Relaxed structures: InAs0.9375Sb0.0625/In0.3125Al0.6875As0.75Sb0.25 on GaSb(001)

Each layer is strained to the substrate's lattice, and an alloy is one quasirandom cell.

A superlattice of the two layers (Al15As41In33Sb7), relaxed in r2SCAN:
96
Lattice="8.6394 0 0 0 8.6394 0 0 0 35.4722" pbc="T T T"
In 4.344 4.343 0.79
In 8.627 4.266 0.835
In 4.315 8.627 0.764
In 0.021 0.064 0.856
As 6.461 0.012 2.316
As 2.18 4.332 2.307
As 6.47 4.313 2.345
As 2.194 8.634 2.334
In 2.2 2.171 3.824
In 6.447 2.155 3.85
In 2.163 6.473 3.849
In 6.483 6.489 3.84
As 0.01 2.161 5.295
As 4.316 2.163 5.393
As 0.001 6.479 5.36
As 4.324 6.478 5.368
In 0.005 0.03 6.836
In 0.003 4.29 6.842
In 4.321 4.328 6.901
In 4.318 8.633 6.893
As 2.137 0.019 8.381
As 6.506 0.02 8.374
As 2.137 4.297 8.391
As 6.505 4.296 8.385
In 2.152 2.151 9.943
In 6.488 2.153 9.936
In 2.066 6.483 9.86
In 6.575 6.481 9.853
As 4.324 2.14 11.456
As 8.636 2.15 11.469
Sb 4.323 6.487 11.465
As 8.637 6.479 11.476
In 8.627 0 13.003
In 4.314 4.219 13.048
In 0.002 4.309 12.988
In 4.332 0.088 13.098
As 2.132 0.019 14.55
As 2.148 4.283 14.533
As 6.487 4.293 14.522
As 6.507 0.01 14.594
In 2.176 6.467 16.015
In 2.137 2.154 16.09
In 6.496 2.185 16.093
In 6.457 6.437 16.056
As 0.017 6.365 17.532
As 4.316 2.148 17.6
As 8.637 2.243 17.628
As 4.296 6.466 17.598
Al 0.087 4.334 18.945
Al 4.234 4.299 18.887
Al 4.318 8.632 18.884
In 8.613 8.591 18.978
As 2.291 0.004 20.26
As 2.185 4.295 20.287
As 6.317 8.552 20.343
Sb 6.452 4.392 20.375
In 2.21 2.113 21.834
In 2.289 6.5 21.769
Al 6.317 6.608 21.845
In 6.431 2.038 21.905
Sb 8.561 6.628 23.249
As 0.017 1.988 23.328
As 4.39 6.538 23.395
As 4.304 2.12 23.464
Al 4.338 4.337 24.624
In 8.626 4.237 24.675
Al 4.321 0.007 24.824
Al 0.008 0.076 24.879
As 2.175 0.015 26.178
As 6.472 0.024 26.202
Sb 2.268 4.325 26.242
Sb 6.373 4.314 26.269
Al 2.202 2.039 27.628
Al 2.187 6.62 27.604
Al 6.454 6.604 27.626
Al 6.443 2.051 27.653
As 0.008 2.195 28.881
As 0.016 6.451 28.85
As 4.316 2.087 28.99
As 4.304 6.559 28.968
Al 0.084 4.337 30.186
Al 4.239 4.318 30.186
Al 4.319 0.005 30.374
In 8.619 8.624 30.382
As 2.171 4.308 31.548
Sb 6.47 4.401 31.646
As 2.264 0.022 31.719
As 6.354 8.578 31.796
In 2.267 6.446 33.123
In 2.177 2.202 33.198
Al 6.353 6.56 33.201
In 6.466 2.122 33.285
Sb 8.566 6.497 34.649
As 0.025 2.158 34.744
As 4.396 6.472 34.684
As 4.298 2.179 34.77
